Relaxed surfaces of GePN3 (P21)

Miller indices refer to the conventional cell with roughly a = 5.4 Å, b = 4.8 Å, c = 5.4 Å, beta = 119.8°. A slab's termination, or an adsorbate's site, needn't be the most stable one. Unless it was free, the lattice is the bulk crystal's, which may come from another functional.

A (100) slab (6 Ge, 18 N and 6 P atoms), relaxed in r2SCAN:
30
Lattice="4.7614 0 0 0 5.3842 0 0 0 26.2556" pbc="T T F"
N 4.05 2.841 6.772
N 1.933 0.358 7.368
Ge 2.749 1.895 7.56
P 4.699 3.109 8.196
N 1.574 3.283 8.258
P 2.315 4.751 8.522
N 3.937 4.48 8.873
N 4.108 1.915 9.154
Ge 4.73 0.433 9.904
N 1.739 5.333 9.981
N 4.107 0.018 11.614
Ge 2.357 4.82 11.647
N 1.921 3.168 12.027
N 1.562 0.715 12.808
P 4.689 0.456 13.091
P 2.308 2.183 13.164
N 3.943 1.923 13.448
N 4.301 4.855 14.229
N 1.727 2.621 14.641
Ge 4.738 3.203 14.608
N 4.12 2.69 16.275
Ge 2.349 2.205 16.352
N 1.728 0.724 17.101
N 1.556 3.543 17.382
P 4.696 3.272 17.733
N 3.955 4.74 17.997
P 2.318 4.914 18.059
Ge 0.369 0.744 18.696
N 4.314 2.28 18.887
N 1.67 5.182 19.484

A (10-1) slab (6 Ge, 18 N and 6 P atoms), relaxed in r2SCAN:
30
Lattice="4.7614 0 0 0 5.4097 0 0 0 26.4554" pbc="T T F"
N 3.972 1.458 7.009
P 2.551 1.852 7.431
N 1.804 3.199 7.389
N 1.703 0.663 8.108
Ge 2.365 4.417 8.545
Ge 4.736 1.004 8.595
N 4.116 4.687 9.008
N 4.368 2.138 9.901
P 4.698 3.632 10.146
N 1.569 4.059 10.223
N 3.948 4.086 11.587
P 2.32 4.484 11.675
N 1.936 0.547 11.964
N 1.734 3.423 12.793
Ge 2.369 1.722 13.177
Ge 4.75 3.743 13.279
N 4.115 2.042 13.662
N 4.317 4.919 14.492
P 4.701 0.981 14.781
N 1.568 1.379 14.868
N 3.949 1.406 16.232
P 2.317 1.833 16.31
N 1.987 3.327 16.554
N 1.735 0.778 17.448
Ge 4.746 1.048 17.91
Ge 2.356 4.461 17.861
N 4.084 4.802 18.348
P 0.17 3.613 19.025
N 4.185 2.267 19.067
N 1.591 4.007 19.447

A (20-1) slab (8 Ge, 24 N and 8 P atoms), relaxed in r2SCAN:
40
Lattice="4.7614 0 0 0 9.3712 0 0 0 23.3646" pbc="T T F"
N 1.784 0.337 6.736
N 4.169 2.453 7.176
Ge 0.242 0.888 7.259
N 1.555 4.191 7.307
P 0.082 3.787 7.539
N 2.059 6.772 7.639
Ge 2.335 8.486 7.944
P 2.288 5.355 8.194
N 3.926 4.879 8.343
N 4.089 9.011 8.304
N 1.547 9.006 9.693
N 1.757 5.14 9.763
P 4.678 8.639 9.802
Ge 4.753 5.601 9.979
N 1.897 2.177 10.286
N 4.262 7.232 10.316
P 2.288 0.725 10.724
N 3.93 0.384 10.834
Ge 2.345 3.777 10.874
N 4.109 4.279 11.124
N 1.728 0.362 12.24
Ge 4.725 0.865 12.49
N 1.55 4.257 12.531
P 4.668 3.916 12.641
N 1.881 6.781 13.049
N 4.278 2.465 13.078
Ge 2.372 8.412 13.386
P 2.297 5.373 13.563
N 4.138 8.873 13.602
N 3.928 5.007 13.671
N 1.546 9.134 15.022
N 1.708 5.001 15.061
P 4.669 8.658 15.171
Ge 4.715 5.527 15.42
N 4.439 7.241 15.726
P 2.462 0.855 15.826
N 3.935 0.451 16.058
Ge 2.623 3.754 16.106
N 1.788 2.188 16.189
N 4.165 4.304 16.629

A (11-1) slab (8 Ge, 24 N and 8 P atoms), relaxed in r2SCAN with the first 17 atoms held:
40
Lattice="5.4097 0 0 -2.6772 6.6479 0 0 0 26.2789" pbc="T T F"
N 2.187 5.683 10.856
P -1.75 6.162 10.92
N 3.223 2.212 11.008
N -0.693 4.96 11.32
P 1.75 2.288 11.484
N 1.319 0.741 11.998
Ge 1.012 5.152 12.031
N 1.358 3.397 12.683
N 0.693 6.068 13.596
Ge 1.666 0.135 13.768
N -0.546 2.446 14.179
P 0.927 2.924 14.243
N -2.187 5.622 14.33
N 1.985 1.723 14.643
P 1.75 5.698 14.807
N 1.319 4.152 15.321
Ge 3.689 1.914 15.354
N -2.176 5.8 6.937
N 2.091 2.239 7.474
N 0.342 5.351 7.528
Ge 1.69 6.374 7.503
P 3.541 2.731 7.692
N 4.609 1.5 8.007
P -1.133 5.486 8.071
Ge 0.938 1.701 8.697
N -1.458 3.952 8.75
N -1.318 6.623 9.35
N 0.687 2.649 10.257
Ge -1.003 3.371 10.495
N 4.03 0.147 15.995
N 3.424 2.878 16.878
Ge 1.715 3.539 17.085
N -0.527 6.131 17.64
N 0.527 2.429 17.676
P 1.032 6.445 17.653
N 2.015 5.146 17.977
P -0.963 2.47 18.194
Ge -1.615 5.093 18.46
N 4.123 0.961 18.635
N -1.289 3.577 19.315
